Relaxed structures from a DFT study of interstitial Co at the Lomer edge dislocation in Si (Fd-3m)

They can include metastable forms and reference structures, such as a clean host or a free molecule. Learned potentials proposed many of the starting structures, and made any amorphous part.

The defect in the dipole's cell (CoSi560, charge +1, net moment 0.4 μB), relaxed in r2SCAN:
561
Lattice="19.118 -19.3038 -1.9265 19.1181 19.3038 1.9234 0 0 15.3992" pbc="T T T"
Si 19.233 -17.222 0.02
Si 17.396 -15.849 0
Si 21.238 -15.847 0.005
Si 15.895 -11.685 -0.003
Si 19.627 -11.742 -0.002
Si 23.47 -11.729 -0.002
Si 12.129 -11.565 -0.003
Si 25.447 -10.366 -0.002
Si 10.198 -10.297 -0.001
Si 14.052 -10.298 -0.002
Si 17.782 -10.321 -0.002
Si 21.549 -10.346 -0.003
Si 8.271 -6.473 0
Si 12.11 -6.474 -0.001
Si 15.819 -6.31 -0.002
Si 19.521 -6.194 -0.003
Si 23.383 -6.169 -0.003
Si 27.328 -6.04 -0.003
Si 31.234 -6.033 -0.003
Si 10.191 -5.237 0
Si 6.489 -5.022 0
Si 13.894 -5.021 -0.001
Si 17.572 -4.813 -0.002
Si 21.385 -4.804 -0.003
Si 25.269 -4.74 -0.003
Si 33.301 -4.748 -0.002
Si 29.272 -4.57 -0.003
Co 34.073 -1.811 0.006
Si 9.005 -1.243 -0.001
Si 11.384 -1.244 0
Si 5.427 -0.763 0
Si 14.97 -0.761 -0.002
Si 1.579 -0.713 0
Si 18.841 -0.707 -0.002
Si 22.718 -0.667 -0.003
Si 31.941 -0.679 -0.003
Si 36.079 -0.576 -0.003
Si 26.663 -0.549 -0.003
Si 18.854 -18.587 1.925
Si 17.583 -14.491 1.923
Si 21.406 -14.485 1.93
Si 19.533 -13.109 1.923
Si 23.402 -13.127 1.926
Si 15.83 -12.997 1.923
Si 10.193 -9.016 1.923
Si 14.048 -9.013 1.923
Si 17.78 -8.985 1.922
Si 21.546 -8.956 1.923
Si 25.443 -8.933 1.924
Si 29.306 -8.922 1.924
Si 8.263 -7.749 1.925
Si 12.126 -7.748 1.924
Si 15.892 -7.623 1.923
Si 19.623 -7.561 1.923
Si 23.462 -7.569 1.923
Si 27.366 -7.483 1.924
Si 10.191 -3.993 1.925
Si 6.584 -3.722 1.925
Si 13.798 -3.721 1.924
Si 17.377 -3.457 1.922
Si 21.2 -3.435 1.922
Si 25.135 -3.345 1.923
Si 33.381 -3.312 1.887
Si 29.24 -3.129 1.937
Si 8.505 -2.475 1.924
Si 11.879 -2.476 1.926
Si 4.991 -2.094 1.925
Si 15.394 -2.093 1.924
Si 19.189 -2.049 1.924
Si 23.041 -2.02 1.923
Si 35.613 -1.953 1.873
Si 27.022 -1.901 1.925
Si 31.457 -1.931 1.948
Si 7.945 1.9 1.925
Si 12.446 1.899 1.924
Si 3.95 2.027 1.927
Si 16.446 2.024 1.924
Si 20.306 2.054 1.923
Si 24.108 2.095 1.922
Si 34.538 2.071 1.92
Si 27.641 2.458 1.909
Si 31.022 2.46 1.922
Si 10.195 3.117 1.925
Si 6.051 3.349 1.925
Si 14.342 3.347 1.925
Si 18.291 3.439 1.924
Si 22.123 3.459 1.924
Si 25.719 3.709 1.917
Si 32.943 3.704 1.919
Si 29.33 3.975 1.916
Si 8.257 7.489 1.924
Si 12.129 7.49 1.924
Si 16.035 7.576 1.924
Si 19.877 7.565 1.924
Si 23.613 7.62 1.923
Si 27.382 7.741 1.921
Si 10.192 8.934 1.924
Si 14.055 8.942 1.924
Si 17.954 8.962 1.924
Si 21.724 8.984 1.924
Si 25.459 9.007 1.923
Si 23.679 12.995 1.924
Si 19.974 13.113 1.924
Si 16.102 13.154 1.924
Si 18.109 14.502 1.924
Si 21.927 14.492 1.924
Si 19.204 -17.247 3.849
Si 21.219 -15.863 3.848
Si 17.388 -15.849 3.846
Si 15.895 -11.684 3.848
Si 19.627 -11.742 3.848
Si 12.128 -11.566 3.845
Si 25.447 -10.365 3.85
Si 10.198 -10.298 3.847
Si 14.051 -10.298 3.848
Si 17.782 -10.32 3.848
Si 21.548 -10.346 3.848
Si 8.272 -6.475 3.85
Si 12.111 -6.474 3.849
Si 15.82 -6.31 3.848
Si 19.524 -6.193 3.847
Si 23.388 -6.168 3.848
Si 31.279 -6.014 3.839
Si 10.192 -5.238 3.85
Si 13.895 -5.022 3.849
Si 17.574 -4.813 3.848
Si 21.388 -4.804 3.848
Si 25.278 -4.741 3.849
Si 33.355 -4.71 3.834
Si 9.001 -1.242 3.849
Si 11.382 -1.242 3.85
Si 5.414 -0.762 3.85
Si 14.969 -0.761 3.848
Si 1.543 -0.706 3.85
Si 18.84 -0.707 3.848
Si 22.715 -0.666 3.848
Si 35.904 -0.657 3.836
Si 31.948 -0.557 3.844
Si 26.656 -0.546 3.849
Si 7.547 0.549 3.85
Si 12.838 0.549 3.849
Si 3.607 0.672 3.85
Si 16.78 0.671 3.849
Si 20.655 0.712 3.849
Si 24.528 0.765 3.85
Si 34.084 0.756 3.846
Si 28.123 1.238 3.845
Si 10.195 4.578 3.849
Si 14.216 4.745 3.849
Si 18.109 4.81 3.849
Si 21.927 4.815 3.848
Si 25.615 5.013 3.842
Si 33.027 5.012 3.842
Si 29.319 5.225 3.84
Si 8.234 6.042 3.85
Si 12.155 6.042 3.849
Si 16.108 6.173 3.849
Si 19.976 6.197 3.849
Si 23.688 6.304 3.846
Si 27.4 6.463 3.844
Si 31.241 6.461 3.843
Si 21.722 10.321 3.848
Si 25.455 10.292 3.847
Si 14.053 10.379 3.847
Si 17.952 10.355 3.847
Si 16.033 11.745 3.846
Si 19.878 11.746 3.849
Si 23.613 11.681 3.848
Si 22.122 15.848 3.849
Si 18.29 15.879 3.838
Si 20.312 17.255 3.849
Si 23.47 -11.728 3.85
Si 27.337 -6.042 3.854
Si 6.491 -5.023 3.85
Si 29.291 -4.582 3.854
Si 30.504 1.239 3.85
Si 6.174 4.746 3.85
Si 12.123 11.829 3.85
Si 18.852 -18.589 5.773
Si 17.578 -14.493 5.772
Si 21.397 -14.494 5.772
Si 19.529 -13.111 5.772
Si 23.396 -13.133 5.772
Si 15.827 -12.997 5.773
Si 10.194 -9.019 5.774
Si 14.047 -9.014 5.773
Si 17.78 -8.984 5.772
Si 21.547 -8.955 5.773
Si 25.445 -8.933 5.774
Si 29.314 -8.916 5.77
Si 8.264 -7.751 5.775
Si 12.126 -7.749 5.774
Si 15.891 -7.624 5.773
Si 19.624 -7.561 5.772
Si 23.464 -7.569 5.773
Si 27.369 -7.485 5.776
Si 10.191 -3.992 5.774
Si 6.583 -3.721 5.775
Si 13.798 -3.721 5.774
Si 17.38 -3.456 5.772
Si 21.208 -3.434 5.772
Si 25.156 -3.342 5.772
Si 33.469 -3.33 5.772
Si 29.306 -3.112 5.772
Si 8.504 -2.476 5.774
Si 11.878 -2.475 5.775
Si 4.988 -2.096 5.775
Si 15.396 -2.094 5.774
Si 19.193 -2.049 5.773
Si 23.052 -2.019 5.773
Si 35.574 -2.011 5.766
Si 27.052 -1.896 5.773
Si 31.563 -1.897 5.773
Si 7.941 1.899 5.774
Si 12.445 1.899 5.774
Si 3.942 2.024 5.775
Si 16.445 2.024 5.774
Si 20.303 2.055 5.773
Si 24.102 2.097 5.773
Si 34.518 2.09 5.769
Si 27.625 2.472 5.77
Si 31.003 2.474 5.773
Si 10.193 3.116 5.774
Si 6.046 3.347 5.774
Si 14.341 3.347 5.775
Si 18.289 3.44 5.775
Si 22.119 3.461 5.775
Si 25.706 3.718 5.772
Si 32.926 3.718 5.771
Si 29.314 3.988 5.771
Si 8.257 7.489 5.775
Si 12.13 7.49 5.774
Si 16.035 7.577 5.773
Si 19.876 7.566 5.773
Si 23.613 7.619 5.771
Si 27.382 7.74 5.769
Si 10.192 8.933 5.775
Si 14.055 8.944 5.773
Si 17.953 8.964 5.773
Si 21.725 8.984 5.773
Si 25.46 9.006 5.772
Si 23.681 12.994 5.774
Si 16.115 13.149 5.768
Si 19.976 13.118 5.77
Si 18.112 14.51 5.767
Si 21.931 14.491 5.773
Si 19.204 -17.247 7.697
Si 21.219 -15.863 7.697
Si 17.387 -15.849 7.698
Si 15.895 -11.684 7.697
Si 19.626 -11.743 7.696
Si 23.47 -11.73 7.694
Si 12.128 -11.567 7.701
Si 25.447 -10.368 7.696
Si 10.198 -10.298 7.701
Si 14.051 -10.298 7.699
Si 17.782 -10.321 7.697
Si 21.548 -10.347 7.696
Si 8.272 -6.475 7.699
Si 12.111 -6.474 7.698
Si 15.821 -6.31 7.697
Si 19.525 -6.193 7.697
Si 23.391 -6.166 7.697
Si 27.346 -6.034 7.697
Si 31.275 -6.027 7.697
Si 10.192 -5.238 7.699
Si 6.49 -5.023 7.7
Si 13.895 -5.022 7.699
Si 17.575 -4.813 7.697
Si 21.391 -4.804 7.697
Si 25.283 -4.74 7.697
Si 33.338 -4.733 7.697
Si 29.307 -4.571 7.697
Si 9 -1.242 7.699
Si 11.381 -1.242 7.7
Si 5.412 -0.763 7.7
Si 14.969 -0.761 7.698
Si 1.543 -0.707 7.699
Si 18.841 -0.707 7.698
Si 22.717 -0.666 7.697
Si 35.91 -0.664 7.696
Si 26.661 -0.546 7.697
Si 31.96 -0.549 7.696
Si 7.546 0.549 7.699
Si 12.838 0.549 7.699
Si 3.605 0.671 7.699
Si 16.78 0.671 7.699
Si 20.656 0.712 7.698
Si 24.529 0.765 7.698
Si 34.095 0.761 7.696
Si 28.123 1.241 7.696
Si 30.505 1.241 7.697
Si 10.194 4.578 7.699
Si 6.171 4.745 7.699
Si 14.216 4.746 7.699
Si 18.107 4.811 7.699
Si 21.924 4.817 7.699
Si 25.608 5.019 7.698
Si 33.019 5.018 7.696
Si 29.313 5.233 7.696
Si 8.232 6.041 7.699
Si 12.155 6.043 7.699
Si 16.107 6.174 7.699
Si 19.974 6.199 7.699
Si 23.682 6.309 7.699
Si 27.394 6.469 7.697
Si 31.236 6.467 7.696
Si 21.723 10.321 7.698
Si 25.456 10.289 7.698
Si 14.057 10.379 7.697
Si 17.954 10.356 7.697
Si 16.035 11.745 7.696
Si 19.879 11.748 7.696
Si 23.614 11.68 7.698
Si 12.135 11.836 7.694
Si 22.12 15.847 7.698
Si 18.293 15.873 7.697
Si 20.31 17.254 7.697
Si 18.853 -18.588 9.622
Si 17.582 -14.492 9.622
Si 21.406 -14.485 9.615
Si 19.532 -13.109 9.621
Si 23.402 -13.128 9.618
Si 15.83 -12.997 9.622
Si 10.193 -9.017 9.624
Si 14.048 -9.013 9.623
Si 17.78 -8.985 9.622
Si 21.547 -8.956 9.621
Si 25.444 -8.935 9.619
Si 29.314 -8.917 9.624
Si 8.263 -7.749 9.625
Si 12.126 -7.749 9.624
Si 15.892 -7.623 9.623
Si 19.624 -7.561 9.622
Si 23.464 -7.57 9.62
Si 27.368 -7.486 9.618
Si 10.191 -3.992 9.624
Si 6.583 -3.721 9.624
Si 13.798 -3.721 9.623
Si 17.38 -3.457 9.622
Si 21.208 -3.434 9.621
Si 25.156 -3.342 9.621
Si 33.469 -3.33 9.623
Si 29.306 -3.113 9.621
Si 8.504 -2.476 9.624
Si 11.878 -2.475 9.624
Si 4.987 -2.096 9.625
Si 15.396 -2.094 9.623
Si 19.193 -2.049 9.623
Si 23.052 -2.019 9.622
Si 35.574 -2.011 9.627
Si 27.052 -1.896 9.621
Si 31.562 -1.897 9.62
Si 7.941 1.899 9.623
Si 12.445 1.899 9.624
Si 3.941 2.024 9.623
Si 16.445 2.024 9.623
Si 20.303 2.055 9.623
Si 24.102 2.098 9.622
Si 34.518 2.09 9.622
Si 27.625 2.472 9.623
Si 31.003 2.474 9.62
Si 10.193 3.116 9.623
Si 6.046 3.347 9.623
Si 14.341 3.347 9.624
Si 18.289 3.44 9.624
Si 22.118 3.461 9.624
Si 25.706 3.718 9.623
Si 32.925 3.718 9.621
Si 29.314 3.988 9.622
Si 8.26 7.491 9.623
Si 12.132 7.491 9.624
Si 16.036 7.578 9.624
Si 19.876 7.567 9.624
Si 23.612 7.62 9.625
Si 27.382 7.74 9.625
Si 10.197 8.938 9.623
Si 14.057 8.944 9.624
Si 17.953 8.965 9.624
Si 21.724 8.986 9.625
Si 25.46 9.006 9.625
Si 23.681 12.994 9.623
Si 16.112 13.144 9.624
Si 19.976 13.113 9.623
Si 18.113 14.504 9.623
Si 21.929 14.49 9.623
Si 19.233 -17.222 11.526
Si 17.396 -15.85 11.545
Si 21.238 -15.847 11.539
Si 15.895 -11.686 11.548
Si 19.627 -11.742 11.546
Si 23.47 -11.729 11.545
Si 12.129 -11.565 11.549
Si 25.447 -10.366 11.545
Si 10.198 -10.297 11.549
Si 14.052 -10.298 11.548
Si 17.782 -10.321 11.547
Si 21.549 -10.346 11.546
Si 8.272 -6.474 11.549
Si 12.111 -6.474 11.548
Si 15.82 -6.31 11.547
Si 19.524 -6.194 11.546
Si 23.388 -6.168 11.545
Si 27.337 -6.043 11.54
Si 10.192 -5.237 11.549
Si 6.49 -5.022 11.55
Si 13.895 -5.022 11.548
Si 17.574 -4.813 11.547
Si 21.388 -4.805 11.546
Si 25.278 -4.741 11.544
Si 29.291 -4.583 11.539
Si 9.001 -1.242 11.548
Si 11.382 -1.242 11.549
Si 5.413 -0.762 11.549
Si 14.969 -0.761 11.547
Si 1.543 -0.706 11.549
Si 18.84 -0.707 11.547
Si 22.715 -0.666 11.546
Si 31.947 -0.557 11.548
Si 26.656 -0.546 11.544
Si 7.547 0.549 11.549
Si 12.838 0.549 11.549
Si 3.607 0.672 11.549
Si 16.78 0.671 11.548
Si 20.655 0.712 11.548
Si 24.528 0.765 11.546
Si 34.083 0.756 11.546
Si 28.123 1.238 11.548
Si 30.503 1.24 11.543
Si 10.195 4.578 11.548
Si 6.174 4.746 11.546
Si 14.217 4.746 11.549
Si 18.109 4.811 11.549
Si 21.926 4.816 11.549
Si 8.234 6.042 11.547
Si 12.156 6.043 11.548
Si 16.108 6.174 11.549
Si 19.975 6.199 11.549
Si 31.241 6.461 11.55
Si 21.721 10.323 11.55
Si 25.455 10.292 11.548
Si 14.057 10.379 11.55
Si 23.613 11.681 11.549
Si 22.12 15.846 11.548
Si 20.31 17.254 11.548
Si 31.279 -6.014 11.556
Si 33.355 -4.709 11.562
Si 35.903 -0.657 11.557
Si 25.614 5.013 11.552
Si 33.026 5.012 11.55
Si 29.319 5.225 11.552
Si 23.687 6.305 11.55
Si 27.4 6.464 11.55
Si 17.953 10.356 11.551
Si 16.035 11.745 11.552
Si 19.877 11.749 11.551
Si 12.134 11.836 11.553
Si 18.293 15.873 11.55
Si 31.457 -1.93 13.445
Si 18.953 -18.526 13.472
Si 17.583 -14.494 13.472
Si 21.404 -14.487 13.472
Si 19.531 -13.109 13.472
Si 23.401 -13.128 13.472
Si 15.829 -13 13.472
Si 10.193 -9.016 13.473
Si 14.048 -9.013 13.472
Si 17.78 -8.985 13.472
Si 21.546 -8.956 13.471
Si 25.443 -8.934 13.471
Si 29.306 -8.922 13.47
Si 8.263 -7.749 13.474
Si 12.126 -7.748 13.474
Si 15.892 -7.623 13.473
Si 19.623 -7.561 13.471
Si 23.462 -7.569 13.471
Si 27.366 -7.483 13.47
Si 10.191 -3.992 13.474
Si 6.584 -3.721 13.474
Si 13.798 -3.721 13.473
Si 17.377 -3.457 13.471
Si 21.2 -3.435 13.471
Si 25.135 -3.346 13.47
Si 33.383 -3.309 13.509
Si 29.24 -3.129 13.455
Si 8.505 -2.475 13.474
Si 11.879 -2.476 13.474
Si 4.991 -2.094 13.475
Si 15.394 -2.093 13.473
Si 19.189 -2.049 13.473
Si 23.041 -2.02 13.471
Si 35.611 -1.955 13.52
Si 27.022 -1.901 13.468
Si 7.945 1.9 13.473
Si 12.446 1.899 13.473
Si 3.95 2.027 13.472
Si 16.446 2.024 13.473
Si 20.306 2.054 13.473
Si 24.108 2.096 13.473
Si 34.537 2.07 13.473
Si 27.641 2.458 13.483
Si 31.022 2.46 13.471
Si 10.195 3.117 13.473
Si 6.051 3.349 13.472
Si 14.342 3.347 13.474
Si 18.291 3.439 13.474
Si 22.123 3.46 13.474
Si 25.719 3.709 13.478
Si 32.943 3.704 13.474
Si 29.33 3.975 13.478
Si 8.257 7.488 13.472
Si 12.13 7.49 13.474
Si 16.035 7.577 13.475
Si 19.876 7.566 13.474
Si 23.612 7.62 13.473
Si 27.382 7.741 13.473
Si 10.192 8.932 13.472
Si 14.055 8.943 13.474
Si 17.953 8.963 13.475
Si 21.724 8.985 13.474
Si 25.459 9.007 13.473
Si 23.681 12.994 13.473
Si 16.114 13.149 13.48
Si 19.975 13.118 13.477
Si 18.111 14.511 13.481
Si 21.93 14.491 13.474
Si 12.838 0.549 15.399
Si 7.554 0.55 15.399
Si 3.626 0.675 15.399
Si 16.781 0.671 15.398
Si 20.658 0.711 15.398
Si 34.146 0.735 15.397
Si 24.533 0.764 15.397
Si 28.166 1.21 15.396
Si 30.576 1.208 15.397
Si 10.195 4.578 15.398
Si 6.174 4.746 15.398
Si 14.216 4.745 15.399
Si 18.109 4.81 15.399
Si 21.926 4.815 15.398
Si 25.612 5.016 15.397
Si 33.024 5.01 15.396
Si 29.319 5.229 15.396
Si 8.234 6.042 15.398
Si 12.155 6.042 15.398
Si 16.108 6.173 15.399
Si 19.976 6.197 15.399
Si 23.686 6.306 15.398
Si 27.399 6.465 15.397
Si 31.242 6.463 15.396
Si 21.722 10.321 15.398
Si 25.455 10.292 15.398
Si 14.053 10.379 15.4
Si 17.952 10.355 15.401
Si 16.033 11.745 15.402
Si 19.878 11.746 15.399
Si 23.613 11.682 15.398
Si 12.122 11.828 15.396
Si 22.122 15.848 15.398
Si 18.29 15.88 15.411
Si 20.312 17.256 15.397
